Relaxed structures from a DFT study of Te on Si's site at the intrinsic stacking fault on (111) in Si (Fd-3m)

They can include metastable forms, forms that only their symmetry keeps from distorting, and reference structures, such as a clean host or a free molecule. Many lattices were held, and may come from another functional. Learned potentials proposed many of the starting structures, and made any amorphous part.

A periodic cell with the fault and a point defect at one site (191 Si and 1 Te atoms), relaxed in r2SCAN:
192
Lattice="11.54 -6.6626 0 0 13.3252 0 0 0 25.1684" pbc="T T T"
Si 9.57 -3.292 2.321
Te 0 -0.001 2.342
Si 3.899 0.016 2.321
Si 7.693 0 2.33
Si 11.538 -0.008 2.333
Si 5.773 3.332 2.334
Si 9.604 3.272 2.321
Si 1.965 3.367 2.321
Si 3.847 6.661 2.329
Si 7.636 6.679 2.321
Si 1.935 9.932 2.321
Si 5.763 9.994 2.333
Si 5.786 -1.119 3.123
Si 9.611 -1.09 3.126
Si 3.853 2.223 3.125
Si 7.677 2.206 3.125
Si 11.537 2.207 3.125
Si 5.75 5.544 3.125
Si 1.925 5.568 3.123
Si 3.862 8.867 3.126
Si 7.681 8.886 3.124
Si 11.534 -4.145 3.217
Si 9.361 5.404 3.219
Si 2.178 12.06 3.217
Si 11.536 -4.428 5.53
Si 5.767 -1.112 5.478
Si 9.611 -1.114 5.48
Si 3.85 2.221 5.48
Si 7.691 2.216 5.479
Si 11.537 2.21 5.48
Si 1.922 5.548 5.478
Si 9.599 5.541 5.533
Si 5.766 5.551 5.479
Si 3.842 8.879 5.48
Si 7.683 8.884 5.48
Si 1.934 12.203 5.53
Si 7.688 -2.22 6.266
Si 11.536 -2.204 6.281
Si 1.927 1.111 6.266
Si 5.77 1.107 6.265
Si 9.611 1.105 6.265
Si 3.845 4.442 6.265
Si 7.672 4.428 6.282
Si 11.536 4.43 6.268
Si 1.922 7.767 6.266
Si 5.763 7.769 6.265
Si 9.606 7.774 6.268
Si 3.86 11.091 6.281
Si 7.69 -2.224 8.619
Si 11.536 -2.214 8.634
Si 1.921 1.108 8.62
Si 5.766 1.107 8.619
Si 9.613 1.107 8.619
Si 3.843 4.439 8.619
Si 7.681 4.433 8.633
Si 11.536 4.437 8.622
Si 1.92 7.77 8.619
Si 5.767 7.77 8.619
Si 9.612 7.77 8.622
Si 3.851 11.096 8.633
Si 9.612 -3.333 9.408
Si 3.846 -0.004 9.408
Si 7.69 -0.003 9.406
Si 11.537 0.005 9.415
Si 1.921 3.33 9.408
Si 5.759 3.324 9.415
Si 9.612 3.327 9.408
Si 3.843 6.66 9.406
Si 7.688 6.659 9.408
Si 11.537 6.66 9.403
Si 1.921 9.989 9.408
Si 5.773 9.987 9.415
Si 9.615 -3.333 11.778
Si 3.845 -0.002 11.778
Si 7.692 -0.002 11.777
Si 1.922 3.329 11.778
Si 5.766 3.328 11.783
Si 9.616 3.33 11.778
Si -0.001 6.663 11.783
Si 3.845 6.661 11.777
Si 7.692 6.661 11.778
Si 1.922 9.992 11.778
Si 5.771 9.991 11.783
Si -0.001 13.323 11.776
Si 7.694 -2.222 12.571
Si 1.922 1.109 12.569
Si 5.769 1.107 12.571
Si 9.614 1.109 12.571
Si -0.001 4.44 12.568
Si 3.845 4.441 12.571
Si 7.692 4.44 12.568
Si 1.924 7.772 12.571
Si 5.769 7.77 12.571
Si 9.616 7.771 12.569
Si -0.001 11.103 12.569
Si 3.846 11.103 12.568
Si 9.619 -5.553 14.941
Si 3.847 -2.221 14.938
Si 7.695 -2.221 14.941
Si 1.924 1.11 14.94
Si 5.771 1.109 14.941
Si 9.618 1.11 14.941
Si 0.002 4.441 14.938
Si 3.848 4.442 14.941
Si 7.696 4.442 14.938
Si 1.925 7.773 14.941
Si 5.771 7.772 14.941
Si 0.002 11.104 14.941
Si 5.77 -3.331 15.725
Si 9.619 -3.332 15.727
Si 0.002 0 15.73
Si 3.848 -0.001 15.727
Si 7.695 0 15.729
Si 1.925 3.331 15.727
Si 5.773 3.332 15.725
Si 9.619 3.331 15.727
Si 0.002 6.661 15.725
Si 3.849 6.662 15.729
Si 7.696 6.662 15.727
Si 1.925 9.994 15.728
Si 5.769 -3.329 18.077
Si 9.619 -3.331 18.08
Si 0.003 0.001 18.084
Si 3.85 0 18.08
Si 7.696 0.001 18.082
Si 1.926 3.332 18.08
Si 5.776 3.333 18.077
Si 9.619 3.331 18.08
Si 0.003 6.659 18.077
Si 3.85 6.663 18.082
Si 7.696 6.663 18.08
Si 1.926 9.994 18.08
Si 7.692 -4.439 18.856
Si 1.927 -1.111 18.864
Si 5.772 -1.11 18.864
Si 9.62 -1.11 18.865
Si 0.003 2.223 18.865
Si 3.854 2.224 18.855
Si 7.697 2.222 18.864
Si 1.926 5.552 18.864
Si 5.774 5.553 18.864
Si 9.619 5.552 18.865
Si 0.003 8.879 18.856
Si 3.849 8.884 18.865
Si 7.685 -4.434 21.206
Si 1.93 -1.112 21.22
Si 5.773 -1.11 21.219
Si 9.619 -1.11 21.219
Si 0.003 2.226 21.22
Si 3.862 2.228 21.205
Si 7.697 2.221 21.219
Si 1.927 5.552 21.219
Si 5.773 5.553 21.219
Si 9.617 5.551 21.221
Si 0.004 8.87 21.206
Si 3.849 8.883 21.219
Si 9.611 -5.546 21.982
Si 3.853 -2.222 22.003
Si 7.695 -2.218 22.001
Si 1.937 1.117 21.981
Si 5.776 1.111 22.001
Si 9.619 1.109 22.001
Si 0.003 4.446 22.003
Si 3.851 4.444 22.001
Si 7.694 4.441 22.003
Si 1.928 7.771 22.001
Si 5.771 7.773 22.001
Si 0.003 11.094 21.982
Si 9.577 -5.528 24.332
Si 1.969 1.135 24.33
Si 0.002 11.056 24.332
Si 3.854 -2.224 24.357
Si 7.69 -2.216 24.356
Si 5.778 1.111 24.356
Si 9.617 1.105 24.357
Si 0.003 4.448 24.357
Si 3.853 4.446 24.356
Si 7.69 4.438 24.356
Si 1.927 7.766 24.355
Si 5.767 7.774 24.357
Si 0.004 0.001 24.854
Si 5.776 -3.334 25.146
Si 9.615 -3.32 25.139
Si 3.859 -0.004 25.138
Si 7.694 0 25.144
Si 1.927 3.342 25.138
Si 5.767 3.328 25.146
Si 9.61 3.324 25.139
Si 0.002 6.668 25.146
Si 3.848 6.661 25.144
Si 7.684 6.658 25.139
Si 1.934 9.985 25.139

A periodic cell with the fault and a point defect at one site (191 Si and 1 Te atoms), relaxed in r2SCAN:
192
Lattice="11.54 -6.6626 0 0 13.3252 0 0 0 25.1684" pbc="T T T"
Si 9.608 -3.324 2.341
Si 3.857 0.002 2.341
Si 7.693 -0.001 2.336
Si 1.932 3.337 2.341
Si 5.775 3.332 2.334
Si 9.614 3.319 2.342
Si 0 6.655 2.334
Si 3.847 6.66 2.336
Si 7.683 6.664 2.342
Si 1.927 9.98 2.341
Si 5.765 9.995 2.335
Si 11.538 6.66 2.628
Si 5.775 -1.113 3.123
Si 9.614 -1.106 3.124
Si 3.852 2.222 3.124
Si 7.689 2.215 3.124
Si -0.001 2.267 3.148
Si 5.764 5.549 3.124
Si 1.925 5.555 3.123
Si -0.001 8.875 3.123
Si 3.851 8.876 3.124
Si 7.687 8.884 3.123
Si 1.964 12.188 3.148
Si 9.573 5.525 3.151
Si 11.538 -4.433 5.498
Si 5.77 -1.113 5.478
Si 9.614 -1.111 5.479
Si 3.848 2.22 5.477
Si 7.691 2.217 5.479
Si 5.766 5.549 5.479
Si 9.605 5.544 5.5
Si 1.923 5.551 5.478
Si -0.001 8.878 5.477
Si 3.846 8.879 5.479
Si 7.689 8.883 5.477
Si 1.931 12.206 5.498
Si 7.692 -2.223 6.26
Si 11.538 -2.209 6.273
Si 1.925 1.109 6.259
Si 5.769 1.108 6.26
Si 9.615 1.108 6.26
Si 3.845 4.439 6.26
Si 7.68 4.432 6.274
Si 1.922 7.77 6.26
Si 5.768 7.77 6.26
Si 9.612 7.773 6.26
Si -0.001 11.098 6.26
Si 3.857 11.094 6.273
Si 7.693 -2.223 8.613
Si 11.539 -2.218 8.622
Si 1.923 1.109 8.613
Si 5.768 1.108 8.614
Si 9.616 1.109 8.613
Si 3.845 4.439 8.614
Si 7.688 4.437 8.623
Si 1.922 7.771 8.613
Si 5.769 7.771 8.613
Si 9.614 7.772 8.614
Si -0.001 11.101 8.613
Si 3.85 11.099 8.622
Si 9.615 -3.333 9.402
Si 3.846 -0.002 9.402
Si 7.692 -0.002 9.401
Si 1.923 3.33 9.402
Si 5.765 3.327 9.406
Si 9.616 3.329 9.402
Si -0.001 6.665 9.405
Si 3.846 6.66 9.401
Si 7.692 6.661 9.402
Si 1.923 9.991 9.402
Si 5.773 9.99 9.405
Si -0.001 13.323 9.399
Si 5.773 -3.333 11.775
Si 9.617 -3.332 11.772
Si 0.001 -0.001 11.771
Si 3.848 0 11.772
Si 7.695 0 11.772
Si 1.925 3.33 11.772
Si 5.769 3.33 11.775
Si 9.619 3.33 11.772
Si 0.001 6.664 11.775
Si 3.848 6.662 11.772
Si 7.695 6.663 11.772
Si 1.924 9.993 11.772
Si 9.619 -5.553 12.564
Si 3.848 -2.221 12.56
Si 7.695 -2.221 12.565
Si 1.924 1.11 12.564
Si 5.772 1.109 12.564
Si 9.617 1.11 12.565
Si 0.001 4.441 12.56
Si 3.847 4.442 12.565
Si 7.695 4.441 12.56
Si 1.926 7.773 12.565
Si 5.771 7.772 12.565
Si 0.002 11.104 12.564
Si 9.621 -5.551 14.935
Si 3.848 -2.218 14.93
Si 7.696 -2.219 14.935
Si 1.927 1.111 14.935
Si 5.775 1.112 14.935
Si 9.62 1.111 14.935
Si 0.004 4.44 14.93
Si 3.851 4.443 14.935
Si 7.699 4.444 14.93
Si 1.927 7.773 14.935
Si 5.773 7.774 14.935
Si 0.004 11.106 14.935
Si 5.771 -3.328 15.717
Si 9.621 -3.33 15.721
Si 0.004 0.001 15.724
Si 3.851 0.001 15.721
Si 7.697 0.001 15.723
Si 1.927 3.332 15.721
Si 5.778 3.335 15.717
Si 9.621 3.333 15.722
Si 0.004 6.66 15.717
Si 3.851 6.664 15.723
Si 7.698 6.663 15.722
Si 1.928 9.995 15.721
Si 5.768 -3.326 18.067
Si 9.62 -3.328 18.073
Si 0.005 0.002 18.079
Si 3.854 0.002 18.073
Si 7.698 0.002 18.077
Si 1.93 3.334 18.073
Si 5.782 3.337 18.068
Si 9.621 3.331 18.074
Si 0.005 6.657 18.068
Si 3.852 6.664 18.077
Si 7.696 6.665 18.074
Si 1.929 9.994 18.074
Si 7.691 -4.435 18.843
Si 3.861 2.228 18.844
Si 0.006 8.876 18.843
Si 1.93 -1.109 18.856
Si 5.775 -1.109 18.859
Si 9.622 -1.109 18.86
Si 0.005 2.224 18.856
Si 7.699 2.223 18.86
Si 1.928 5.554 18.859
Si 5.776 5.554 18.86
Si 9.621 5.553 18.858
Si 3.852 8.885 18.859
Si 7.681 -4.431 21.198
Si 1.936 -1.113 21.211
Si 5.778 -1.109 21.214
Si 9.619 -1.106 21.215
Si 0.005 2.231 21.211
Si 3.869 2.232 21.197
Si 7.697 2.219 21.215
Si 9.614 5.55 21.213
Si 1.93 5.556 21.214
Si 5.772 5.554 21.215
Si 0.005 8.865 21.198
Si 3.853 8.881 21.215
Si 9.607 -5.542 21.949
Si 1.942 1.12 21.947
Si 0.005 11.089 21.949
Si 3.858 -2.224 22.001
Si 7.699 -2.218 22.001
Si 5.775 1.11 22.001
Si 9.62 1.113 22.003
Si 3.85 4.444 22.001
Si 7.692 4.439 22.001
Si 0.005 4.45 22.001
Si 1.93 7.774 22.001
Si 5.775 7.772 22.003
Si 9.361 -5.397 24.26
Si 2.179 1.256 24.26
Si 0.008 10.804 24.261
Si 3.861 -2.226 24.356
Si 7.679 -2.206 24.354
Si 5.791 1.117 24.355
Si 9.616 1.092 24.358
Si 7.688 4.437 24.356
Si 0.004 4.453 24.356
Si 3.864 4.454 24.355
Si 1.93 7.751 24.354
Si 5.756 7.779 24.357
Si 5.779 -3.334 25.149
Te 0.001 0 25.139
Si 5.769 3.329 25.147
Si 0.004 6.669 25.148
Si 9.606 -3.271 25.159
Si 3.905 -0.019 25.159
Si 7.694 0 25.151
Si 9.577 3.294 25.16
Si 1.937 3.388 25.159
Si 7.642 6.645 25.16
Si 3.848 6.66 25.151
Si 1.972 9.952 25.159
